Relaxed structures from a DFT study of Ru(C6H6)(chd) adsorbed on Ru(0001) precovered with 1.3 chd per nm²

They can include metastable forms and reference structures, such as a clean host or a free molecule. Learned potentials proposed many of the starting structures, and made any amorphous part.

A slab (C24H30Ru101), relaxed in rev-vdW-DF2 with the first 50 atoms held:
155
Lattice="13.5531 0 0 -6.7765 11.7373 0 0 0 30" pbc="T T F"
Ru 0 1.565 6
Ru 2.711 1.565 6
Ru 5.421 1.565 6
Ru 8.132 1.565 6
Ru 10.842 1.565 6
Ru -1.355 3.912 6
Ru 1.355 3.912 6
Ru 4.066 3.912 6
Ru 6.777 3.912 6
Ru 9.487 3.912 6
Ru -2.711 6.26 6
Ru 0 6.26 6
Ru 2.711 6.26 6
Ru 5.421 6.26 6
Ru 8.132 6.26 6
Ru -4.066 8.607 6
Ru -1.355 8.607 6
Ru 1.355 8.607 6
Ru 4.066 8.607 6
Ru 6.776 8.607 6
Ru -5.421 10.955 6
Ru -2.711 10.955 6
Ru 0 10.955 6
Ru 2.711 10.955 6
Ru 5.421 10.955 6
Ru 1.355 0.782 8.138
Ru 4.066 0.782 8.138
Ru 6.777 0.782 8.138
Ru 9.487 0.782 8.138
Ru 12.198 0.782 8.138
Ru 0 3.13 8.138
Ru 2.711 3.13 8.138
Ru 5.421 3.13 8.138
Ru 8.132 3.13 8.138
Ru 10.843 3.13 8.138
Ru -1.355 5.477 8.138
Ru 1.355 5.477 8.138
Ru 4.066 5.477 8.138
Ru 6.777 5.477 8.138
Ru 9.487 5.477 8.138
Ru -2.711 7.825 8.138
Ru 0 7.825 8.138
Ru 2.711 7.825 8.138
Ru 5.421 7.825 8.138
Ru 8.132 7.825 8.138
Ru -4.066 10.172 8.138
Ru -1.355 10.172 8.138
Ru 1.355 10.172 8.138
Ru 4.066 10.172 8.138
Ru 6.777 10.172 8.138
Ru 0.001 1.555 10.29
Ru 2.711 1.56 10.272
Ru 5.419 1.567 10.274
Ru 8.131 1.569 10.283
Ru 10.845 1.558 10.292
Ru -1.355 3.914 10.272
Ru 1.357 3.917 10.274
Ru 4.071 3.92 10.257
Ru 6.775 3.921 10.281
Ru 9.493 3.912 10.273
Ru -2.716 6.264 10.259
Ru 0.007 6.262 10.261
Ru 2.713 6.252 10.264
Ru 5.422 6.256 10.254
Ru 8.128 6.251 10.266
Ru -4.076 8.604 10.291
Ru -1.359 8.608 10.267
Ru 1.35 8.609 10.277
Ru 4.063 8.609 10.284
Ru 6.795 8.601 10.288
Ru -5.423 10.956 10.263
Ru -2.709 10.958 10.279
Ru 0.001 10.957 10.256
Ru 2.706 10.965 10.266
Ru 5.432 10.956 10.267
Ru 1.403 0.784 12.333
Ru 4.067 0.778 12.346
Ru 6.74 0.793 12.327
Ru 0.046 3.107 12.315
Ru 2.732 3.114 12.327
Ru 5.406 3.104 12.329
Ru 8.101 3.121 12.316
Ru 10.823 3.168 12.328
Ru 4.054 5.448 12.32
Ru 9.524 5.469 12.348
Ru 2.71 7.814 12.323
Ru 5.408 7.815 12.319
Ru -2.689 7.882 12.311
Ru -4.05 10.193 12.338
Ru -1.359 10.211 12.326
Ru 1.322 10.193 12.314
Ru 4.061 10.172 12.335
Ru 6.82 10.177 12.324
Ru 9.449 0.812 12.429
Ru 12.24 0.798 12.438
Ru 1.358 5.429 12.378
Ru -1.32 5.467 12.368
Ru 0.008 7.863 12.403
Ru 6.734 5.443 12.476
Ru 8.172 7.831 12.457
H 5.225 7.889 14.249
C 8.553 6.464 14.335
C -0.703 5.641 14.442
H 2.43 7.708 14.377
C 0.72 5.181 14.454
C 7.508 5.453 14.511
H 9.603 6.116 14.482
C -0.868 7.083 14.476
C 4.094 10.733 14.507
C 2.823 11.474 14.488
C 5.334 11.532 14.486
C 9.564 1.203 14.648
C 12.078 1.267 14.629
C 6.138 5.852 14.597
C 8.256 7.85 14.633
C 0.244 7.983 14.58
H 0.785 4.106 14.709
H -1.868 7.485 14.703
H 1.908 10.92 14.727
H 6.273 11.027 14.732
H 7.812 4.456 14.844
H 5.439 5.088 14.948
H -4.444 8.473 14.925
H -0.022 9.004 14.88
H 4.111 9.705 14.886
H 8.622 1.659 14.96
H -0.559 1.766 14.953
C 10.806 1.893 14.962
H -1.446 5.061 15.014
C 5.802 7.273 15.018
C 1.582 7.488 15.102
H 10.778 2.961 15.208
H 2.628 5.607 15.418
C 1.595 5.991 15.416
C 7.018 8.079 15.476
H 6.77 9.151 15.52
H 5.045 7.231 15.826
H 1.868 8.075 15.997
Ru 10.851 0.307 16.364
H 1.194 5.853 16.443
H 7.257 7.774 16.517
H 6.485 11.508 17.732
H 1.704 11.46 17.782
C 5.41 11.502 17.945
C 2.784 11.476 17.971
H 2.965 9.341 18.106
H 5.279 9.364 18.092
C 10.147 1.025 18.227
C 11.578 1.04 18.212
H 9.57 1.95 18.299
H 12.138 1.976 18.27
C 3.345 10.23 18.635
C 4.888 10.247 18.623
H 2.959 10.157 19.669
H 5.291 10.188 19.651

A slab (C24H30Ru101), relaxed in rev-vdW-DF2 with the first 50 atoms held:
155
Lattice="13.5531 0 0 -6.7765 11.7373 0 0 0 30" pbc="T T F"
Ru 0 1.565 6
Ru 2.711 1.565 6
Ru 5.421 1.565 6
Ru 8.132 1.565 6
Ru 10.842 1.565 6
Ru -1.355 3.912 6
Ru 1.355 3.912 6
Ru 4.066 3.912 6
Ru 6.777 3.912 6
Ru 9.487 3.912 6
Ru -2.711 6.26 6
Ru 0 6.26 6
Ru 2.711 6.26 6
Ru 5.421 6.26 6
Ru 8.132 6.26 6
Ru -4.066 8.607 6
Ru -1.355 8.607 6
Ru 1.355 8.607 6
Ru 4.066 8.607 6
Ru 6.776 8.607 6
Ru -5.421 10.955 6
Ru -2.711 10.955 6
Ru 0 10.955 6
Ru 2.711 10.955 6
Ru 5.421 10.955 6
Ru 1.355 0.782 8.138
Ru 4.066 0.782 8.138
Ru 6.777 0.782 8.138
Ru 9.487 0.782 8.138
Ru 12.198 0.782 8.138
Ru 0 3.13 8.138
Ru 2.711 3.13 8.138
Ru 5.421 3.13 8.138
Ru 8.132 3.13 8.138
Ru 10.843 3.13 8.138
Ru -1.355 5.477 8.138
Ru 1.355 5.477 8.138
Ru 4.066 5.477 8.138
Ru 6.777 5.477 8.138
Ru 9.487 5.477 8.138
Ru -2.711 7.825 8.138
Ru 0 7.825 8.138
Ru 2.711 7.825 8.138
Ru 5.421 7.825 8.138
Ru 8.132 7.825 8.138
Ru -4.066 10.172 8.138
Ru -1.355 10.172 8.138
Ru 1.355 10.172 8.138
Ru 4.066 10.172 8.138
Ru 6.777 10.172 8.138
Ru 0.004 1.569 10.285
Ru 2.713 1.564 10.274
Ru 5.419 1.566 10.273
Ru 8.128 1.57 10.284
Ru 10.842 1.562 10.286
Ru -1.36 3.91 10.273
Ru 1.355 3.923 10.279
Ru 4.066 3.919 10.252
Ru 6.777 3.925 10.28
Ru 9.49 3.908 10.273
Ru -2.711 6.267 10.274
Ru 0.005 6.253 10.259
Ru 2.711 6.253 10.257
Ru 5.418 6.255 10.255
Ru 8.126 6.254 10.261
Ru -4.078 8.608 10.275
Ru -1.345 8.607 10.274
Ru 1.339 8.604 10.286
Ru 4.064 8.616 10.282
Ru 6.79 8.602 10.285
Ru -5.426 10.959 10.258
Ru -2.711 10.959 10.279
Ru 0.004 10.959 10.258
Ru 2.702 10.963 10.267
Ru 5.43 10.963 10.267
Ru 1.398 0.789 12.33
Ru 4.068 0.782 12.347
Ru 6.737 0.791 12.329
Ru 0.041 3.121 12.316
Ru 2.728 3.104 12.326
Ru 5.409 3.106 12.327
Ru 8.091 3.121 12.316
Ru 10.845 3.168 12.331
Ru -1.393 5.485 12.341
Ru 4.069 5.45 12.306
Ru 9.532 5.478 12.345
Ru 2.717 7.824 12.315
Ru 5.414 7.826 12.314
Ru -2.712 7.899 12.296
Ru -4.058 10.198 12.331
Ru -1.361 10.197 12.331
Ru 1.314 10.183 12.321
Ru 4.066 10.184 12.338
Ru 6.82 10.181 12.321
Ru 9.444 0.813 12.431
Ru 12.244 0.809 12.428
Ru 8.172 7.836 12.445
Ru 1.405 5.447 12.488
Ru 6.73 5.453 12.489
Ru -0.037 7.835 12.453
C 8.555 6.408 14.309
C -0.435 6.451 14.321
H 2.858 7.909 14.275
H 5.322 7.973 14.276
H 9.6 6.018 14.422
C 0.612 5.447 14.511
C 7.485 5.435 14.518
H -1.485 6.093 14.451
C 4.049 10.786 14.502
C 5.313 11.546 14.486
C 2.801 11.572 14.482
C 9.594 1.308 14.621
C 12.107 1.279 14.626
C 1.977 5.861 14.607
C 6.133 5.893 14.605
C -0.164 7.839 14.626
C 8.331 7.804 14.618
H 6.234 11.01 14.732
H 1.868 11.058 14.733
H 0.311 4.45 14.848
H -0.511 1.747 14.941
H 8.67 1.797 14.935
C 10.858 1.956 14.942
H 7.758 4.431 14.856
H -4.332 8.384 14.89
H -1.032 8.448 14.906
H 4.038 9.768 14.907
H 2.682 5.106 14.966
H 5.401 5.161 14.96
C 2.286 7.287 15.039
C 5.868 7.328 15.039
H 10.869 3.024 15.186
C 1.059 8.082 15.483
C 7.122 8.081 15.483
H 1.297 9.157 15.526
H 6.92 9.163 15.533
H 3.02 7.252 15.866
H 5.134 7.315 15.866
Ru 10.832 0.373 16.354
H 0.811 7.776 16.522
H 7.363 7.761 16.519
H 1.642 11.614 17.728
H 6.423 11.495 17.767
C 2.718 11.592 17.938
C 5.344 11.527 17.958
H 5.128 9.395 18.083
H 2.814 9.452 18.087
C 10.121 1.121 18.202
C 11.552 1.085 18.214
H 12.144 2.001 18.282
H 9.576 2.066 18.261
C 3.222 10.329 18.615
C 4.765 10.287 18.619
H 2.824 10.277 19.646
H 5.154 10.201 19.652

A slab (C24H30Ru101), relaxed in rev-vdW-DF2 with the first 50 atoms held:
155
Lattice="13.5531 0 0 -6.7765 11.7373 0 0 0 30" pbc="T T F"
Ru 0 1.565 6
Ru 2.711 1.565 6
Ru 5.421 1.565 6
Ru 8.132 1.565 6
Ru 10.842 1.565 6
Ru -1.355 3.912 6
Ru 1.355 3.912 6
Ru 4.066 3.912 6
Ru 6.777 3.912 6
Ru 9.487 3.912 6
Ru -2.711 6.26 6
Ru 0 6.26 6
Ru 2.711 6.26 6
Ru 5.421 6.26 6
Ru 8.132 6.26 6
Ru -4.066 8.607 6
Ru -1.355 8.607 6
Ru 1.355 8.607 6
Ru 4.066 8.607 6
Ru 6.776 8.607 6
Ru -5.421 10.955 6
Ru -2.711 10.955 6
Ru 0 10.955 6
Ru 2.711 10.955 6
Ru 5.421 10.955 6
Ru 1.355 0.782 8.138
Ru 4.066 0.782 8.138
Ru 6.777 0.782 8.138
Ru 9.487 0.782 8.138
Ru 12.198 0.782 8.138
Ru 0 3.13 8.138
Ru 2.711 3.13 8.138
Ru 5.421 3.13 8.138
Ru 8.132 3.13 8.138
Ru 10.843 3.13 8.138
Ru -1.355 5.477 8.138
Ru 1.355 5.477 8.138
Ru 4.066 5.477 8.138
Ru 6.777 5.477 8.138
Ru 9.487 5.477 8.138
Ru -2.711 7.825 8.138
Ru 0 7.825 8.138
Ru 2.711 7.825 8.138
Ru 5.421 7.825 8.138
Ru 8.132 7.825 8.138
Ru -4.066 10.172 8.138
Ru -1.355 10.172 8.138
Ru 1.355 10.172 8.138
Ru 4.066 10.172 8.138
Ru 6.777 10.172 8.138
Ru 10.841 1.568 10.248
Ru 1.351 3.902 10.245
Ru 0.014 1.569 10.267
Ru 2.712 1.573 10.274
Ru 5.426 1.565 10.284
Ru 8.145 1.56 10.273
Ru -1.357 3.909 10.278
Ru 4.06 3.899 10.259
Ru 6.78 3.916 10.277
Ru 9.49 3.913 10.27
Ru 2.729 6.248 10.279
Ru -2.707 6.263 10.267
Ru -0.01 6.266 10.27
Ru 5.416 6.252 10.28
Ru 8.14 6.268 10.272
Ru -4.06 8.598 10.268
Ru -1.356 8.609 10.277
Ru 1.36 8.602 10.283
Ru 4.066 8.613 10.272
Ru 6.776 8.611 10.275
Ru 5.404 10.945 10.284
Ru -5.426 10.951 10.28
Ru -2.711 10.952 10.283
Ru 0.003 10.953 10.286
Ru 2.706 10.964 10.259
Ru 1.362 0.746 12.323
Ru 4.068 0.739 12.33
Ru 6.746 0.804 12.331
Ru 12.228 0.799 12.33
Ru -0.017 3.13 12.318
Ru 8.115 3.122 12.311
Ru 10.86 3.125 12.311
Ru -1.333 5.447 12.31
Ru 1.326 5.487 12.325
Ru 6.799 5.481 12.303
Ru 0.031 7.838 12.319
Ru 2.71 7.787 12.315
Ru 5.42 7.827 12.314
Ru -4.074 10.206 12.323
Ru -1.32 10.198 12.333
Ru 6.776 10.183 12.321
Ru 5.478 3.122 12.354
Ru 9.497 5.436 12.432
Ru 4.109 5.478 12.441
Ru -2.658 7.843 12.42
Ru 8.097 7.848 12.415
Ru 1.338 10.126 12.355
Ru 4.058 10.124 12.445
Ru 9.479 0.83 12.475
Ru 2.674 3.091 12.464
H 12.455 0.939 14.228
H 1.083 5.583 14.232
C 4.436 4.114 14.344
C 2.732 10.497 14.348
C 9.17 0.171 14.519
C 3.381 3.119 14.515
H 5.48 3.753 14.494
H 1.902 9.771 14.501
C 10.213 1.146 14.58
C 2.018 3.54 14.576
C 4.161 5.51 14.612
C -3.321 5.79 14.56
C 8.769 5.818 14.562
C -2.574 7.061 14.591
C 8.063 7.111 14.605
C -3.276 8.346 14.565
C -4.738 8.361 14.632
C 4.08 10.043 14.615
H 8.162 0.415 14.868
H 3.671 2.12 14.853
H 9.92 2.138 14.938
H 1.299 2.791 14.921
H -2.8 4.885 14.875
H 8.224 4.931 14.889
H 5.024 6.108 14.93
H -1.523 7.036 14.883
H 7.018 7.12 14.919
H 4.175 8.994 14.921
H -2.738 9.247 14.863
H -5.244 9.291 14.893
C 11.614 0.715 14.976
C 1.696 4.968 14.98
C 2.907 5.795 15.413
H 2.656 6.869 15.364
H 6.011 10.673 15.353
C 4.954 10.99 15.409
H 11.961 1.377 15.792
H 0.951 4.936 15.798
Ru -4.024 7.062 16.337
H 3.123 5.566 16.477
H 4.654 10.918 16.475
H 7.245 6.163 17.727
H -1.592 6.819 17.756
C 8.311 6.321 17.938
C -2.662 6.68 17.953
H 8.764 4.229 18.082
H -2.499 4.549 18.161
C 8.715 7.676 18.199
C -3.422 7.875 18.204
H 8.018 8.515 18.265
H -2.985 8.873 18.28
C 9.006 5.158 18.625
C -3.023 5.383 18.657
H 8.603 5.028 19.646
H -2.649 5.403 19.698

A slab (C24H30Ru101), relaxed in rev-vdW-DF2 with the first 50 atoms held:
155
Lattice="13.5531 0 0 -6.7765 11.7373 0 0 0 30" pbc="T T F"
Ru 0 1.565 6
Ru 2.711 1.565 6
Ru 5.421 1.565 6
Ru 8.132 1.565 6
Ru 10.842 1.565 6
Ru -1.355 3.912 6
Ru 1.355 3.912 6
Ru 4.066 3.912 6
Ru 6.777 3.912 6
Ru 9.487 3.912 6
Ru -2.711 6.26 6
Ru 0 6.26 6
Ru 2.711 6.26 6
Ru 5.421 6.26 6
Ru 8.132 6.26 6
Ru -4.066 8.607 6
Ru -1.355 8.607 6
Ru 1.355 8.607 6
Ru 4.066 8.607 6
Ru 6.776 8.607 6
Ru -5.421 10.955 6
Ru -2.711 10.955 6
Ru 0 10.955 6
Ru 2.711 10.955 6
Ru 5.421 10.955 6
Ru 1.355 0.782 8.138
Ru 4.066 0.782 8.138
Ru 6.777 0.782 8.138
Ru 9.487 0.782 8.138
Ru 12.198 0.782 8.138
Ru 0 3.13 8.138
Ru 2.711 3.13 8.138
Ru 5.421 3.13 8.138
Ru 8.132 3.13 8.138
Ru 10.843 3.13 8.138
Ru -1.355 5.477 8.138
Ru 1.355 5.477 8.138
Ru 4.066 5.477 8.138
Ru 6.777 5.477 8.138
Ru 9.487 5.477 8.138
Ru -2.711 7.825 8.138
Ru 0 7.825 8.138
Ru 2.711 7.825 8.138
Ru 5.421 7.825 8.138
Ru 8.132 7.825 8.138
Ru -4.066 10.172 8.138
Ru -1.355 10.172 8.138
Ru 1.355 10.172 8.138
Ru 4.066 10.172 8.138
Ru 6.777 10.172 8.138
Ru -0.001 1.566 10.279
Ru 2.717 1.562 10.275
Ru 5.429 1.563 10.255
Ru 8.135 1.564 10.292
Ru 10.842 1.563 10.267
Ru -1.348 3.912 10.273
Ru 1.355 3.909 10.283
Ru 4.069 3.901 10.276
Ru 6.78 3.909 10.288
Ru 9.484 3.914 10.268
Ru -2.709 6.247 10.292
Ru -0.002 6.261 10.285
Ru 2.71 6.263 10.264
Ru 5.42 6.269 10.284
Ru 8.135 6.256 10.277
Ru -4.068 8.611 10.263
Ru -1.358 8.612 10.277
Ru 1.353 8.6 10.255
Ru 4.063 8.604 10.266
Ru 6.781 8.61 10.253
Ru -5.418 10.952 10.272
Ru -2.72 10.954 10.262
Ru 0.001 10.956 10.269
Ru 2.722 10.954 10.287
Ru 5.424 10.952 10.274
Ru 1.329 0.792 12.342
Ru 6.784 0.777 12.324
Ru 9.469 0.759 12.319
Ru 12.234 0.79 12.324
Ru 0.033 3.117 12.336
Ru 2.699 3.157 12.329
Ru 5.41 3.151 12.324
Ru 4.061 5.423 12.323
Ru -1.29 5.497 12.343
Ru 1.343 5.465 12.338
Ru 6.741 5.494 12.329
Ru -2.709 7.809 12.318
Ru -0.003 7.802 12.329
Ru 8.107 7.838 12.32
Ru 1.351 10.174 12.331
Ru 6.807 10.184 12.328
Ru 4.062 0.816 12.395
Ru 8.107 3.115 12.416
Ru 10.861 3.119 12.352
Ru 9.477 5.508 12.386
Ru 2.709 7.769 12.378
Ru 5.403 7.813 12.39
Ru -4.055 10.103 12.391
Ru -1.379 10.164 12.361
Ru 4.065 10.205 12.4
H 1.712 0.655 14.439
H 1.635 10.104 14.365
C -1.931 10.308 14.448
C 5.01 0.008 14.47
C 9.21 2.55 14.538
C 3.299 7.535 14.468
C 4.726 7.97 14.459
C 4.925 9.403 14.496
C -3.35 9.844 14.459
C 3.896 0.907 14.578
C 10.547 3.151 14.565
C 10.639 4.605 14.553
C 3.832 10.329 14.578
H 6.021 0.404 14.671
H 9.123 1.477 14.746
C 8.003 3.373 14.653
H -1.937 5.069 14.737
C 9.447 5.443 14.651
H 3.214 6.465 14.725
H -3.4 8.768 14.715
H 5.934 9.778 14.718
H 11.414 2.549 14.845
H 4.154 1.933 14.863
C 8.168 4.796 14.898
H 4.121 11.342 14.887
H 7.069 2.9 14.961
H 9.57 6.485 14.953
H 5.467 7.365 15.002
H -1.174 9.718 14.984
C 2.571 0.411 15.132
H 7.28 5.414 15.075
C 2.479 9.863 15.09
H 1.39 8.01 15.406
C 2.432 8.37 15.411
H -5.254 10.271 15.441
C -4.219 10.649 15.431
H 2.319 0.989 16.041
H 2.195 10.462 15.977
Ru 9.424 3.921 16.397
H 2.821 8.23 16.443
H -3.808 10.496 16.452
H 8.537 1.63 17.785
H -2.357 5.597 17.823
C 9.129 2.529 17.995
C 10.586 4.707 18.017
H 10.983 1.465 18.188
H -1.284 3.388 18.19
C 8.389 3.739 18.237
C 9.186 4.926 18.249
H 7.298 3.784 18.283
H 8.729 5.917 18.3
C 10.451 2.284 18.7
C 11.312 3.564 18.706
H 10.263 1.929 19.73
H -1.982 3.86 19.74

A slab (C24H30Ru101), relaxed in rev-vdW-DF2 with the first 50 atoms held:
155
Lattice="13.5531 0 0 -6.7765 11.7373 0 0 0 30" pbc="T T F"
Ru 0 1.565 6
Ru 2.711 1.565 6
Ru 5.421 1.565 6
Ru 8.132 1.565 6
Ru 10.842 1.565 6
Ru -1.355 3.912 6
Ru 1.355 3.912 6
Ru 4.066 3.912 6
Ru 6.777 3.912 6
Ru 9.487 3.912 6
Ru -2.711 6.26 6
Ru 0 6.26 6
Ru 2.711 6.26 6
Ru 5.421 6.26 6
Ru 8.132 6.26 6
Ru -4.066 8.607 6
Ru -1.355 8.607 6
Ru 1.355 8.607 6
Ru 4.066 8.607 6
Ru 6.776 8.607 6
Ru -5.421 10.955 6
Ru -2.711 10.955 6
Ru 0 10.955 6
Ru 2.711 10.955 6
Ru 5.421 10.955 6
Ru 1.355 0.782 8.138
Ru 4.066 0.782 8.138
Ru 6.777 0.782 8.138
Ru 9.487 0.782 8.138
Ru 12.198 0.782 8.138
Ru 0 3.13 8.138
Ru 2.711 3.13 8.138
Ru 5.421 3.13 8.138
Ru 8.132 3.13 8.138
Ru 10.843 3.13 8.138
Ru -1.355 5.477 8.138
Ru 1.355 5.477 8.138
Ru 4.066 5.477 8.138
Ru 6.777 5.477 8.138
Ru 9.487 5.477 8.138
Ru -2.711 7.825 8.138
Ru 0 7.825 8.138
Ru 2.711 7.825 8.138
Ru 5.421 7.825 8.138
Ru 8.132 7.825 8.138
Ru -4.066 10.172 8.138
Ru -1.355 10.172 8.138
Ru 1.355 10.172 8.138
Ru 4.066 10.172 8.138
Ru 6.777 10.172 8.138
Ru 5.418 10.957 10.248
Ru 0.016 1.558 10.279
Ru 2.705 1.564 10.277
Ru 5.424 1.569 10.278
Ru 8.136 1.568 10.278
Ru 10.832 1.567 10.28
Ru -1.357 3.908 10.26
Ru 1.354 3.917 10.253
Ru 4.065 3.914 10.277
Ru 6.783 3.92 10.252
Ru 9.498 3.918 10.262
Ru -2.708 6.253 10.284
Ru -0.008 6.258 10.286
Ru 2.707 6.26 10.28
Ru 5.413 6.26 10.277
Ru 8.134 6.261 10.287
Ru -4.074 8.616 10.275
Ru -1.35 8.61 10.277
Ru 1.349 8.606 10.282
Ru 4.066 8.612 10.259
Ru 6.772 8.618 10.289
Ru -5.418 10.946 10.263
Ru -2.708 10.958 10.27
Ru 0 10.957 10.274
Ru 2.711 10.958 10.277
Ru 4.119 0.811 12.323
Ru 6.788 0.783 12.342
Ru 9.462 0.79 12.335
Ru 12.171 0.79 12.324
Ru 0.051 3.134 12.316
Ru 2.71 3.138 12.325
Ru 5.442 3.105 12.324
Ru 8.117 3.116 12.323
Ru 10.85 3.119 12.348
Ru 1.361 5.474 12.333
Ru 6.767 5.475 12.32
Ru 0.029 7.846 12.34
Ru 2.69 7.846 12.327
Ru 5.417 7.821 12.321
Ru 8.09 7.806 12.316
Ru -2.692 7.865 12.335
Ru -4.019 10.193 12.35
Ru -1.335 10.2 12.333
Ru 1.359 10.175 12.342
Ru 4.04 10.158 12.324
Ru 1.401 0.798 12.443
Ru -1.323 5.463 12.425
Ru 4.069 5.479 12.391
Ru 9.461 5.537 12.468
Ru 6.737 10.146 12.47
H 11.899 0.88 14.215
H -2.693 8.163 14.215
H 3.498 5.299 14.316
C -2.461 4.497 14.37
C -5.037 11.204 14.354
H 11.259 3.403 14.504
C 9.73 4.969 14.542
C 7.47 10.194 14.514
H -3.988 10.867 14.51
C 1.44 0.856 14.617
C -1.346 5.387 14.598
C 9.478 6.378 14.561
C 6.099 10.597 14.573
C 4.502 5.537 14.789
H 2.292 1.479 14.916
H 5.12 3.437 14.878
H 8.965 4.253 14.859
H -0.409 4.898 14.889
H 8.477 6.675 14.894
H 7.764 9.2 14.867
H 5.388 9.842 14.922
C 12.53 0.283 14.967
C -2.958 7.325 14.959
H 3.999 7.634 15.127
C 5.325 4.45 15.246
H -0.085 2.201 15.343
H -0.824 7.35 15.343
C 0.174 1.13 15.399
C -1.664 6.636 15.394
C 4.687 6.825 15.392
H 11.78 0.246 15.78
H -3.329 7.976 15.775
H 1.538 3.732 16.161
C 6.364 4.663 16.185
C 5.715 7.038 16.346
H 0.383 0.916 16.468
H 6.975 3.82 16.514
H 1.009 5.944 16.543
H -1.77 6.342 16.46
C 6.523 5.947 16.778
H 5.83 8.021 16.808
Ru 4.373 5.355 17.007
C 1.691 3.985 17.224
H 3.48 2.678 17.296
C 1.374 5.471 17.468
H 7.283 6.102 17.546
C 3.133 3.677 17.587
H 1.006 3.331 17.799
C 2.615 6.21 17.934
H 2.531 7.303 17.927
H 0.564 5.585 18.215
C 3.751 4.254 18.746
C 3.473 5.642 18.934
H 4.472 3.723 19.371
H 3.966 6.226 19.715

A slab (C24H30Ru101), relaxed in rev-vdW-DF2 with the first 50 atoms held:
155
Lattice="13.5531 0 0 -6.7765 11.7373 0 0 0 30" pbc="T T F"
Ru 0 1.565 6
Ru 2.711 1.565 6
Ru 5.421 1.565 6
Ru 8.132 1.565 6
Ru 10.842 1.565 6
Ru -1.355 3.912 6
Ru 1.355 3.912 6
Ru 4.066 3.912 6
Ru 6.776 3.912 6
Ru 9.487 3.912 6
Ru -2.711 6.26 6
Ru 0 6.26 6
Ru 2.711 6.26 6
Ru 5.421 6.26 6
Ru 8.132 6.26 6
Ru -4.066 8.607 6
Ru -1.355 8.607 6
Ru 1.355 8.607 6
Ru 4.066 8.607 6
Ru 6.776 8.607 6
Ru -5.421 10.955 6
Ru -2.711 10.955 6
Ru 0 10.955 6
Ru 2.711 10.955 6
Ru 5.421 10.955 6
Ru 1.355 0.782 8.138
Ru 4.066 0.782 8.138
Ru 6.776 0.782 8.138
Ru 9.487 0.782 8.138
Ru 12.198 0.782 8.138
Ru 0 3.13 8.138
Ru 2.711 3.13 8.138
Ru 5.421 3.13 8.138
Ru 8.132 3.13 8.138
Ru 10.842 3.13 8.138
Ru -1.355 5.477 8.138
Ru 1.355 5.477 8.138
Ru 4.066 5.477 8.138
Ru 6.776 5.477 8.138
Ru 9.487 5.477 8.138
Ru -2.711 7.825 8.138
Ru 0 7.825 8.138
Ru 2.711 7.825 8.138
Ru 5.421 7.825 8.138
Ru 8.132 7.825 8.138
Ru -4.066 10.172 8.138
Ru -1.355 10.172 8.138
Ru 1.355 10.172 8.138
Ru 4.066 10.172 8.138
Ru 6.776 10.172 8.138
Ru 5.417 10.957 10.249
Ru 0.015 1.559 10.279
Ru 2.705 1.564 10.276
Ru 5.424 1.568 10.278
Ru 8.136 1.568 10.278
Ru 10.832 1.567 10.28
Ru -1.358 3.908 10.261
Ru 1.354 3.917 10.254
Ru 4.064 3.914 10.276
Ru 6.782 3.919 10.252
Ru 9.498 3.918 10.262
Ru -2.709 6.253 10.284
Ru -0.008 6.258 10.286
Ru 2.707 6.26 10.28
Ru 5.413 6.261 10.274
Ru 8.134 6.261 10.287
Ru -4.074 8.617 10.276
Ru -1.35 8.61 10.278
Ru 1.349 8.605 10.283
Ru 4.065 8.611 10.259
Ru 6.772 8.618 10.288
Ru -5.418 10.946 10.263
Ru -2.709 10.958 10.271
Ru 0 10.957 10.274
Ru 2.71 10.958 10.277
Ru 4.119 0.809 12.323
Ru 6.788 0.781 12.342
Ru 9.461 0.79 12.335
Ru 12.17 0.79 12.325
Ru 0.049 3.135 12.316
Ru 2.707 3.138 12.324
Ru 5.44 3.104 12.325
Ru 8.117 3.115 12.323
Ru 10.85 3.119 12.349
Ru 1.361 5.473 12.334
Ru 6.766 5.477 12.319
Ru 0.028 7.845 12.341
Ru 2.691 7.845 12.329
Ru 5.416 7.823 12.32
Ru 8.09 7.807 12.316
Ru -2.693 7.865 12.335
Ru -4.02 10.193 12.35
Ru -1.336 10.199 12.334
Ru 1.358 10.174 12.342
Ru 4.039 10.157 12.325
Ru 1.401 0.798 12.443
Ru -1.325 5.465 12.424
Ru 4.072 5.478 12.392
Ru 9.459 5.537 12.468
Ru 6.736 10.147 12.471
H 11.897 0.901 14.211
H -2.718 8.162 14.217
H 3.539 5.342 14.298
C -2.479 4.496 14.37
C -5.044 11.212 14.356
H 11.242 3.402 14.503
C 9.712 4.966 14.542
C 7.459 10.205 14.517
H -3.996 10.871 14.511
C 1.438 0.865 14.616
C -1.365 5.388 14.597
C 9.459 6.375 14.561
C 6.09 10.614 14.574
H 5.002 3.336 14.821
C 4.573 5.486 14.757
H 2.292 1.485 14.916
H 8.947 4.249 14.856
H -0.428 4.899 14.89
H 8.456 6.67 14.89
H 7.75 9.212 14.873
H 5.375 9.863 14.923
C 12.525 0.302 14.964
C -2.979 7.323 14.961
H 4.253 7.611 15.128
C 5.289 4.322 15.21
H -0.083 2.218 15.334
H -0.846 7.351 15.344
C 0.172 1.146 15.395
C -1.684 6.636 15.394
C 4.861 6.74 15.39
H 11.774 0.269 15.775
H -3.352 7.972 15.778
H 1.436 3.895 16.022
C 6.324 4.425 16.172
H 1.123 6.151 16.381
C 5.885 6.844 16.367
H 0.379 0.936 16.466
H 6.853 3.525 16.49
H -1.789 6.34 16.46
C 6.583 5.678 16.794
H 6.077 7.806 16.849
Ru 4.381 5.276 16.967
C 1.585 4.138 17.089
H 3.254 2.682 17.194
C 1.396 5.647 17.323
C 2.984 3.704 17.487
H 0.831 3.55 17.649
H 7.339 5.751 17.578
C 2.676 6.269 17.85
H 2.688 7.365 17.856
H 0.565 5.839 18.03
C 3.613 4.213 18.671
C 3.447 5.617 18.87
H 4.265 3.615 19.312
H 3.961 6.147 19.675
